Relaxed structures: amorphous La64Si20Hf16 oxynitride with 50% N

A learned potential made each cell by melting and quenching, and DFT then relaxed it at 0 K.

A cell of the glass, with its volume free (Hf7La27N29O29Si9), relaxed in r2SCAN+rVV10:
101
Lattice="11.694 0 0 0 11.694 0 0 0 11.694" pbc="T T T"
O 2.142 8.044 0.025
O 6.088 5.365 0.142
La 4.711 7.358 0.126
Si 1.563 3.031 0.22
O 4.114 0.664 0.48
La 4.695 2.941 0.491
Si 2.751 9.574 0.451
N 2.45 4.382 0.631
N 6.921 8.59 0.675
La 5.909 10.808 0.672
N 0.088 2.606 0.841
Si 7.36 4.545 0.829
N 1.497 10.67 0.912
N 6.951 2.951 1.057
La 9.266 7.416 1.156
O 7.953 0.312 1.327
N 11.037 5.961 1.519
N 3.828 9.328 1.737
N 10.89 9.129 1.927
La 1.082 7.334 2.045
O 11.152 0.193 2.106
O 7.929 5.305 2.189
Si 0.357 10.353 2.205
Si 11.445 1.9 2.347
Si 6.625 8.51 2.366
O 5.571 7.234 2.614
La 3.05 0.215 2.714
La 8.961 10.457 2.882
La 7.81 2.175 3.02
N 4.459 2.291 3.135
O 1.219 1.809 3.166
La 2.648 4.063 3.243
O 7.962 7.928 3.195
N 6.326 9.999 3.155
N 10.2 2.577 3.263
La 10.335 5.131 3.71
N 1.156 10.098 3.721
Hf 6.885 6.058 3.923
N 2.609 6.521 3.969
La 4.009 8.539 4.016
O 6.325 4.114 4.232
O 8.093 0.244 4.386
Si 5.144 2.871 4.615
N 0.767 4.418 4.556
O 4.023 11.002 4.684
Hf 6.048 11.366 4.785
Si 1.44 5.953 5.107
Hf 11.674 9.087 5.135
O 9.778 9.673 5.055
N 8.43 5.946 5.193
N 0.067 7.02 5.2
La 11.579 2.206 5.297
O 5.842 7.224 5.298
N 6.135 1.759 5.483
N 4.037 3.795 5.552
La 8.002 8.329 6.099
O 10.096 3.581 6.403
La 7.785 4 6.393
N 6.619 10.376 6.408
O 1.899 2.292 6.48
Si 2.761 3.782 6.647
La 8.502 0.198 6.709
N 2.049 5.404 6.708
La 2.744 11.056 6.685
N 0.726 9.682 6.926
La 4.479 6.349 7.057
O 3.65 8.959 7.258
N 10.959 1.077 7.494
La 11.257 5.676 7.452
O 6.221 4.908 7.784
O 9.408 10.091 7.815
La 5.301 2.287 7.965
O 8.05 2.082 8.128
Hf 11.355 10.862 8.185
N 3.184 3.436 8.287
N 4.229 0.194 8.441
O 7.296 7.997 8.415
Hf 10.053 2.717 8.452
Hf 1.471 2.127 8.583
O 9.252 4.746 8.628
La 5.499 9.771 8.552
N 0.2 3.658 8.94
N 1.443 11.645 9.094
La 2.069 8.473 9.176
O 0.631 6.542 9.354
N 3.995 6.876 9.465
La 7.406 5.867 9.57
La 2.463 5.093 9.773
La 8.759 9.296 9.925
O 10.853 10.256 10.074
Hf 3.26 0.194 10.202
O 5.687 2.371 10.206
O 7.041 10.944 10.18
O 9.964 1.9 10.293
O 9.333 7.091 10.553
N 2.112 2.053 10.683
N 3.659 9.914 10.679
La 7.772 1.572 10.861
La 10.755 4.958 11.001
La 11.648 0.395 11.226
O 8.527 4.582 11.381

A cell of the glass, with its volume free (Hf6La28N28O28Si8), relaxed in r2SCAN+rVV10:
98
Lattice="11.5981 0 0 0 11.5981 0 0 0 11.5981" pbc="T T T"
O 10.554 0.424 0.112
O 6.315 9.471 0.066
La 4.001 10.496 0.114
La 3.817 6.027 0.172
N 1.228 1.98 0.736
La 10.468 2.825 0.746
N 0.039 8.068 0.892
Si 1.739 8.386 0.884
O 6.752 1.648 1.118
N 0.515 4.742 1.121
O 5.807 6.743 1.177
Si 10.124 8.843 1.328
La 7.43 11.081 1.4
N 8.931 7.613 1.55
Hf 10.532 6.059 1.628
O 2.005 9.876 1.622
N 3.847 4.17 1.991
La 6.829 4.841 1.962
O 2.522 7.388 1.958
La 0.639 0.196 2.109
Hf 1.932 3.457 2.057
O 9.229 4.482 2.061
O 4.87 11.034 2.176
N 10.348 9.863 2.634
La 4.992 1.912 2.796
La 5.533 8.433 2.782
O 10.46 1.629 2.9
O 2.518 1.58 3.209
N 10.859 6.719 3.62
La 0.84 8.4 3.626
O 6.541 3.352 3.707
N 7.304 10.016 3.665
O 6.618 6.635 3.846
O 1.541 4.139 4.031
La 8.785 7.994 3.984
La 8.998 3.099 4.167
La 3.35 10.83 4.286
La 3.418 5.401 4.383
La 9.996 11.296 4.431
O 4.125 8.619 4.58
O 0.856 10.976 4.568
N 5.017 0.618 5.131
O 1.786 7.043 5.281
Hf 6.765 11.1 5.313
N 8.122 1.014 5.389
La 1.971 2.287 5.375
N 3.815 3.545 5.842
La 11.483 5.77 5.794
N 7.933 4.328 5.931
N 10.603 3.472 6.134
La 6.451 6.046 6.108
N 10.073 9.709 6.247
La 6.124 2.598 6.299
N 8.404 7.417 6.358
O 2.834 10.568 6.566
La 3.311 8.106 6.842
O 4.128 5.99 6.919
Si 9.181 4.032 7.022
Si 8.727 9.018 7.045
N 7.375 10.071 7.041
La 0.555 10.484 7.2
O 1.314 4.76 7.525
O 11.359 1.079 7.613
La 8.949 0.71 7.766
Hf 0.134 3.058 7.919
Hf 3.289 4.252 7.927
N 9.928 5.508 7.853
Si 8.731 6.763 7.923
O 6.268 0.932 8.036
La 3.841 0.41 8.115
N 2.241 2.307 8.132
N 8.688 2.992 8.303
N 1.398 8.475 8.408
O 5.419 3.976 8.636
N 7.477 5.895 8.621
N 8.93 8.318 8.704
O 4.123 9.217 8.941
La 6.48 10.164 9.224
O 10.703 10.709 9.447
Si 6.281 5.112 9.524
Si 2.512 9.171 9.523
Hf 9.132 4.606 9.714
N 2.245 10.847 9.794
N 11.073 3.38 9.87
O 2.976 4.848 9.862
La 11.032 8.252 9.876
O 5.411 6.339 10.127
N 8.193 0.079 10.238
La 0.931 1.073 10.173
O 5.001 0.317 10.295
La 6.63 2.026 10.26
La 0.777 5.244 10.388
Si 9.693 11.086 10.682
N 7.254 4.413 10.813
N 10.022 6.073 10.892
N 2.533 8.263 11.007
La 7.594 7.364 11.152
O 9.512 9.62 11.526

A cell of the glass, with its volume free (Hf7La27N29O29Si9), relaxed in r2SCAN+rVV10:
101
Lattice="11.7499 0 0 0 11.7499 0 0 0 11.7499" pbc="T T T"
N 7.177 2.936 0.116
La 9.108 4.508 0.177
N 11.051 6.261 0.39
La 1.699 7.957 0.421
La 8.611 0.788 0.572
N 11.059 0.078 0.661
N 5.488 8.284 0.7
O 8.833 10.011 0.854
O 5.499 11.747 1.174
N 3.758 2.408 1.299
O 11.39 8.868 1.37
Hf 4.438 9.811 1.44
O 0.702 3.174 1.581
La 2.644 4.569 1.709
La 6.521 6.551 2.055
La 6.291 3.008 2.235
O 2.789 9.077 2.308
Hf 11.056 6.834 2.362
N 9.763 3.114 2.456
O 1.37 6.664 2.468
La 0.51 10.864 2.525
N 8.904 5.823 2.602
Si 5.915 0.119 2.839
O 2.54 0.316 2.791
Si 3.41 1.714 2.838
O 4.85 5.008 2.814
N 7.579 0.407 2.897
Si 11.471 3.201 2.86
La 8.87 9.865 3.221
O 11.322 4.855 3.31
N 5.237 10.413 3.407
Si 9.594 4.551 3.479
N 4.919 1.323 3.61
N 6.941 7.945 3.711
N 2.72 2.921 3.853
N 10.518 11.205 3.993
N 10.481 7.938 4.088
N 0.036 2.232 4.203
La 9.281 1.587 4.294
La 2.537 7.534 4.434
N 7.087 2.923 4.6
Hf 5.976 9.221 4.848
Si 1.498 2.574 5.001
La 4.648 3.737 5.027
La 8.521 6.818 4.987
La 3.27 11.011 4.98
N 9.378 4.473 5.185
O 1.309 9.459 5.193
N 4.254 8.593 5.712
O 7.55 10.095 5.742
O 1.922 1.184 5.922
Hf 11.357 8.074 5.918
La 6.674 0.798 6.019
La 11.547 11.541 6.042
O 3.481 5.626 6.069
N 1.466 3.738 6.246
Hf 7.594 3.965 6.319
N 1.013 6.63 6.435
O 6.885 5.831 6.491
O 9.438 0.683 6.581
O 4.77 11.506 6.608
Si 2.021 5.26 6.818
O 5.805 2.959 7.001
O 9.832 6.975 6.958
N 11.039 9.608 7.248
La 10.876 4.697 7.26
La 4.937 7.051 7.417
La 8.729 9.911 7.891
N 8.637 3.665 8.047
La 2.216 2.237 8.211
O 7.15 0.34 8.322
La 1.379 8.825 8.41
N 2.035 4.822 8.504
O 0.057 2.012 8.701
La 9.46 1.513 8.764
La 8.076 6.288 8.804
O 2.612 10.833 8.798
La 5.119 10.941 8.809
N 6.855 8.491 8.856
O 5.898 5.309 9.155
N 3.249 7.334 9.154
La 6.267 2.971 9.455
O 10.191 5.521 9.666
Si 2.224 6.023 9.699
N 4.641 1.361 9.801
O 0.701 6.907 9.866
O 9.329 10.958 10.085
O 10.061 8.131 10.317
Si 2.226 10.881 10.432
Si 10.907 6.713 10.541
N 0.902 9.851 10.631
O 2.08 0.772 10.739
La 4.937 6.546 10.79
O 9.824 2.388 10.991
La 7.574 8.761 11.168
N 2.723 5.656 11.311
O 7.563 6.415 11.341
La 0.223 1.981 11.389
Hf 10.691 10.079 11.409
N 3.59 10.548 11.411
Hf 4.04 0.932 11.639

A cell of the glass, with its volume free (Hf7La27N29O29Si9), relaxed in r2SCAN+rVV10:
101
Lattice="11.5467 0 0 0 11.5467 0 0 0 11.5467" pbc="T T T"
N 9.78 2.148 0.137
N 5.97 10.067 0.314
Hf 0.462 1.752 0.44
La 4.603 1.422 0.484
O 0.216 6.163 0.582
N 7.141 1.291 0.677
Si 3.766 7.095 0.788
O 8.018 6.302 0.935
O 3.431 5.493 1.013
N 9.079 10.021 1.108
La 6.265 4.841 1.197
O 3.472 10.934 1.158
O 2.316 1.873 1.261
N 5.36 7.41 1.335
Si 8.543 1.962 1.389
Hf 7.282 10.952 1.535
O 11.461 11.521 1.522
N 2.76 8.248 1.564
La 10.077 4.932 1.783
La 0.334 8.118 1.927
Hf 4.694 9.362 1.85
O 8.247 3.419 2.076
O 0.117 3.024 2.157
Si 10.018 10.987 2.198
N 9.062 0.816 2.674
La 2.336 4.089 2.68
N 4.817 3.336 2.797
O 9.988 7.057 2.83
La 7.77 7.644 2.931
La 2.252 0.061 2.99
N 6.417 9.845 3.188
O 1.055 6.105 3.264
O 10.575 10.011 3.375
N 5.208 0.657 3.664
N 6.558 5.557 3.86
N 3.742 9.791 3.879
Si 4.553 2.151 4.073
Si 5.218 4.537 4.058
La 2.789 7.381 4.106
La 10.794 2.23 4.172
Si 5.217 10.575 4.245
O 10.12 4.436 4.271
N 3.73 5.25 4.408
N 2.84 2.113 4.495
La 10.788 6.604 4.985
La 7.485 0.59 5.138
N 0.909 8.543 5.07
N 0.83 0.278 5.177
N 5.515 3.093 5.272
O 8.351 7.728 5.361
Hf 11.215 10.143 5.36
La 8.046 4.413 5.464
O 9.08 2.202 5.764
O 9.274 10.906 5.821
Si 1.987 1.428 5.908
La 6.056 7.924 5.857
N 5.659 10.334 5.894
La 2.854 10.011 6.292
La 2.961 4.588 6.449
O 1.006 5.811 6.379
O 3.813 7.345 6.648
N 1.069 2.62 6.774
N 3.003 0.563 6.992
Si 5.702 2.864 6.989
O 9.375 5.526 7.038
O 6.414 1.426 7.335
N 11.221 9.74 7.45
La 10.284 0.827 7.513
La 8.813 9.084 7.639
N 6.502 4.219 7.652
La 1.141 7.859 7.71
O 4.273 2.959 7.833
La 11.256 4.339 7.77
N 6.174 8.404 8.21
La 5.353 10.824 8.28
N 3.291 9.256 8.627
O 3.451 5.511 8.683
Hf 4.361 7.485 8.685
N 9.487 2.896 8.938
N 8.737 11.224 8.9
La 2.427 1.673 9.018
La 8.092 5.369 9.047
N 0.409 6.228 9.141
Hf 5.051 4.312 9.333
N 9.101 7.87 9.714
La 7.656 1.655 9.786
O 5.812 6.149 9.884
O 4.105 0.374 10.007
N 0.449 3.156 10.394
Si 10.258 3.255 10.421
O 0.879 0.261 10.497
O 3.693 3.296 10.487
Hf 10.743 6.925 10.513
O 6.528 3.675 10.576
La 1.995 5.112 10.641
La 10.309 10.433 10.562
O 9.825 4.871 10.711
O 3.505 7.397 10.704
La 2.516 9.851 10.788
La 6.971 8.099 10.931
O 0.237 8.677 11.016

A cell of the glass, with its volume free (Hf7La29N29O30Si8), relaxed in r2SCAN+rVV10:
103
Lattice="11.9245 0 0 0 11.9245 0 0 0 11.9245" pbc="T T T"
O 11.006 4.044 0.032
O 2.487 1.967 0.108
N 6.852 7.846 0.344
N 8.383 1.752 0.447
La 8.967 8.919 0.396
O 1.924 10.989 0.42
La 5.181 9.748 0.53
N 7.014 5.035 0.624
Hf 6.847 2.979 0.792
N 11.386 8.022 0.781
O 10.092 11.307 0.937
La 1.292 3.737 1.003
O 3.655 4.661 0.955
O 7.299 10.689 0.974
N 1.586 6.252 1.244
Si 3.319 6.311 1.271
La 9.512 5.09 1.485
La 0.02 10.255 1.702
Si 0.327 7.124 1.942
La 2.675 0.634 2.038
O 11.86 1.887 1.984
La 8.62 0.291 2.441
O 6.058 2.343 2.538
La 6.371 6.76 2.545
O 8.829 7.226 2.552
N 4.299 10.656 2.632
O 11.33 5.921 2.782
N 3.949 6.534 2.863
O 8.9 3.129 3.017
O 1.877 3.623 3.328
N 0.564 8.153 3.325
O 1.276 11.292 3.432
La 4.124 4.018 3.588
Hf 10.326 7.836 3.73
N 9.85 9.785 3.72
Si 6.019 1.541 4
O 7.162 4.943 3.971
La 2.717 9.28 3.968
Si 4.928 11.402 4.014
La 11.38 2.546 4.117
N 6.637 11.827 4.07
N 4.33 1.184 4.169
Si 8.031 3.578 4.333
O 9.93 0.805 4.536
La 1.557 5.963 4.458
La 7.559 9.459 4.761
N 6.929 2.484 5.076
N 6.654 7.431 5.073
La 11.395 10.921 5.33
O 9.084 4.156 5.447
O 4.471 10.589 5.38
O 9.566 7.281 5.502
O 2.744 7.669 5.585
O 3.563 4.657 5.737
Hf 7.929 5.983 5.795
O 0.552 1.461 5.929
O 1.632 10.307 6.001
La 2.706 0.479 6.15
La 8.279 0.573 6.306
N 0.405 6.114 6.413
La 4.722 6.904 6.526
O 7.519 10.298 6.87
N 6.467 5.374 7.155
La 5.633 3.077 7.327
Hf 10.717 6.953 7.332
O 4.494 1.093 7.408
La 1.59 8.514 7.447
O 10.26 11.749 7.352
N 11.091 8.941 7.601
La 1.927 4.726 7.891
N 8.827 6.239 7.966
La 5.387 10.968 8.018
La 0.01 1.399 8.345
N 5.122 8.627 8.253
N 7.239 1.193 8.397
Si 7.417 5.413 8.582
La 7.498 8.393 8.656
N 2.123 0.305 8.823
N 3.117 6.474 8.827
Hf 10.328 10.387 8.848
Si 8.279 2.333 9.029
O 3.94 3.554 8.958
O 0.432 3.522 9.146
N 7.703 3.861 9.136
O 11.667 6.408 9.139
N 9.822 2.058 9.534
La 10.292 4.599 9.798
Hf 3.921 7.987 9.808
N 2.135 9.04 9.778
N 6.66 6.29 9.894
N 8.695 9.885 9.98
La 3.824 1.468 10.122
N 11.587 11.316 10.123
Hf 1.623 10.926 10.308
N 5.217 11.206 10.507
La 4.738 4.886 10.705
La 7.452 11.903 10.827
La 0.956 7.274 10.906
O 5.594 2.595 11.307
O 9.024 6.375 11.374
Si 7.351 6.401 11.486
La 10.681 1.41 11.756
N 3.803 7.198 11.781

A cell of the glass, with its volume free (Hf7La28N30O29Si9), relaxed in r2SCAN+rVV10:
103
Lattice="11.9155 0 0 0 11.9155 0 0 0 11.9155" pbc="T T T"
La 3.851 9.973 0.035
La 0.427 0.024 0.11
La 3.949 1.722 0.362
La 6.661 7.953 0.428
La 8.153 11.287 0.42
Si 0.343 3.069 0.499
N 11.621 4.687 0.511
La 10.264 6.625 0.893
N 1.944 2.792 1.103
La 9.042 3.138 1.097
O 5.509 3.393 1.131
La 4.445 5.335 1.088
O 8.164 5.592 1.078
O 3.28 7.874 1.177
N 11.21 1.944 1.314
O 4.461 11.658 1.544
O 7.206 9.591 2.015
N 7.912 1.159 2.053
N 0.172 11.215 2.28
O 0.214 7.267 2.435
Si 2.349 3.188 2.744
N 5.604 6.53 2.822
N 2.51 4.918 2.909
O 9.243 8.19 2.869
Hf 11.695 1.115 3.133
N 3.681 2.201 3.205
N 9.57 4.272 3.26
La 5.911 2.786 3.354
La 7.93 6.057 3.448
La 2.575 7.463 3.37
Si 8.089 9.288 3.378
La 11.307 9.438 3.439
La 5.505 10.889 3.359
La 0.054 4.926 3.52
Si 8.471 0.686 3.588
N 8.602 10.835 3.831
N 1.085 2.633 3.904
Si 5.533 7.639 4.14
N 4.356 8.846 4.166
N 10.036 1.222 4.327
N 7.073 8.429 4.466
Hf 2.79 0.976 4.663
N 7.488 1.495 4.813
Hf 9.136 3.215 4.879
O 0.923 11.889 4.942
N 1.388 9.003 5.137
N 4.409 11.8 5.166
O 1.28 6.256 5.395
O 5.18 3.657 5.458
O 5.567 6.691 5.595
N 8.011 4.805 5.67
O 10.823 3.826 5.872
La 2.938 4.279 5.867
N 11.007 10.187 5.937
Si 0.793 10.489 5.925
La 8.983 11.569 6.186
Si 1.209 7.665 6.264
N 2.708 1.966 6.384
La 3.804 9.838 6.43
La 0.215 1.98 6.478
Hf 7.055 7.856 6.595
N 9.033 8.143 6.577
La 5.461 1.446 6.746
Hf 6.166 4.789 6.815
La 9.896 5.823 6.941
Si 10.471 8.93 6.999
N 11.706 7.74 7.227
O 2.481 7.779 7.348
N 1.718 10.813 7.291
O 5.886 9.084 7.569
O 7.374 0.445 7.661
O 10.333 1.006 7.821
N 4.141 4.807 7.893
O 6.675 3.315 8.002
O 6.881 6.356 8.005
O 1.583 3.694 8.234
O 4.542 11.669 8.305
N 10.112 9.738 8.521
La 2.487 0.749 8.868
La 8.53 2.352 8.866
O 9.749 4.709 8.875
La 1.058 9.161 9.013
Si 3.053 4.099 9.076
La 4.188 6.905 9.08
La 6.51 10.753 9.122
Hf 10.335 11.518 9.446
O 0.386 11.592 9.637
O 3.59 2.706 9.789
La 0.038 4.653 9.845
O 8.526 0.353 10.173
N 2.577 5.339 10.205
La 7.627 5.423 10.257
O 2.793 8.474 10.303
Hf 10.011 8.652 10.35
N 11.622 7.477 10.72
O 0.311 2.541 10.82
O 8.232 3.325 10.887
O 5.537 6.345 11.02
N 8.518 7.538 11.021
O 2.748 11.867 11.139
N 6.129 10.043 11.297
N 10.244 10.443 11.299
La 1.646 6.795 11.855
